Relaxed structures from a DFT study of these cases:
- rutile TiO2 with 2 In for Ti and 2 interstitial Li in 8 formula units; lowest arrangement found, stress-free
- anatase TiO2 with 2 In for Ti and 2 interstitial Li in 8 formula units; lowest arrangement found, stress-free

They can include metastable forms, forms that only their symmetry keeps from distorting, and reference structures, such as a clean host or a free molecule. Many lattices were held, and may come from another functional. Learned potentials proposed many of the starting structures, and made any amorphous part.

A crystal, started in the rutile structure (InLiTi3O8), relaxed in PBEsol with the lattice free:
{"group": "C2", "cell": {"a": 9.643, "b": 11.981, "c": 6.616, "beta": 132.81}, "sites": [["In", "4c", 0.2433, 0.0057, 0.989], ["Li", "2a", 0, 0.7578, 0], ["Li", "2b", 0, 0.8071, 0.5], ["O", "4c", 0.0598, 0.2553, 0.316], ["O", "4c", 0.0664, 0.5068, 0.3238], ["O", "4c", 0.0761, 0.0029, 0.3331], ["O", "4c", 0.0792, 0.7562, 0.3376], ["O", "4c", 0.2387, 0.6456, 0.1922], ["O", "4c", 0.2398, 0.1416, 0.1922], ["O", "4c", 0.24, 0.8672, 0.1908], ["O", "4c", 0.2493, 0.3675, 0.2019], ["Ti", "4c", 0.1895, 0.2536, 0.9444], ["Ti", "4c", 0.236, 0.6293, 0.4888], ["Ti", "4c", 0.2474, 0.3876, 0.5086]]}

A crystal, started in the rutile structure (InLiTi3O8), relaxed in r2SCAN+rVV10 with the lattice free:
{"group": "C2", "cell": {"a": 9.558, "b": 12.027, "c": 6.602, "beta": 132.92}, "sites": [["In", "4c", 0.2419, 0.0051, 0.9873], ["Li", "2a", 0, 0.7606, 0], ["Li", "2b", 0, 0.8156, 0.5], ["O", "4c", 0.0594, 0.2545, 0.3183], ["O", "4c", 0.0635, 0.5064, 0.3243], ["O", "4c", 0.0734, 0.7554, 0.3351], ["O", "4c", 0.0758, 0.0018, 0.3366], ["O", "4c", 0.2357, 0.6447, 0.1895], ["O", "4c", 0.236, 0.1401, 0.1889], ["O", "4c", 0.237, 0.8669, 0.188], ["O", "4c", 0.2457, 0.3675, 0.1991], ["Ti", "4c", 0.1932, 0.2525, 0.9498], ["Ti", "4c", 0.2339, 0.6305, 0.4863], ["Ti", "4c", 0.2443, 0.388, 0.5067]]}

A crystal, started in the rutile structure (InLiTi3O8), relaxed in LDA with the lattice free:
{"group": "C2", "cell": {"a": 9.497, "b": 11.894, "c": 6.571, "beta": 133.15}, "sites": [["In", "4c", 0.2431, 0.0057, 0.9887], ["Li", "2a", 0, 0.7579, 0], ["Li", "2b", 0, 0.8097, 0.5], ["O", "4c", 0.06, 0.255, 0.3171], ["O", "4c", 0.0637, 0.506, 0.3224], ["O", "4c", 0.0733, 0.7564, 0.3328], ["O", "4c", 0.0749, 0.0039, 0.3332], ["O", "4c", 0.2358, 0.6456, 0.1903], ["O", "4c", 0.2374, 0.867, 0.1886], ["O", "4c", 0.2403, 0.1414, 0.1938], ["O", "4c", 0.2488, 0.3677, 0.203], ["Ti", "4c", 0.1946, 0.2533, 0.9505], ["Ti", "4c", 0.2355, 0.6292, 0.4878], ["Ti", "4c", 0.2466, 0.3866, 0.5083]]}
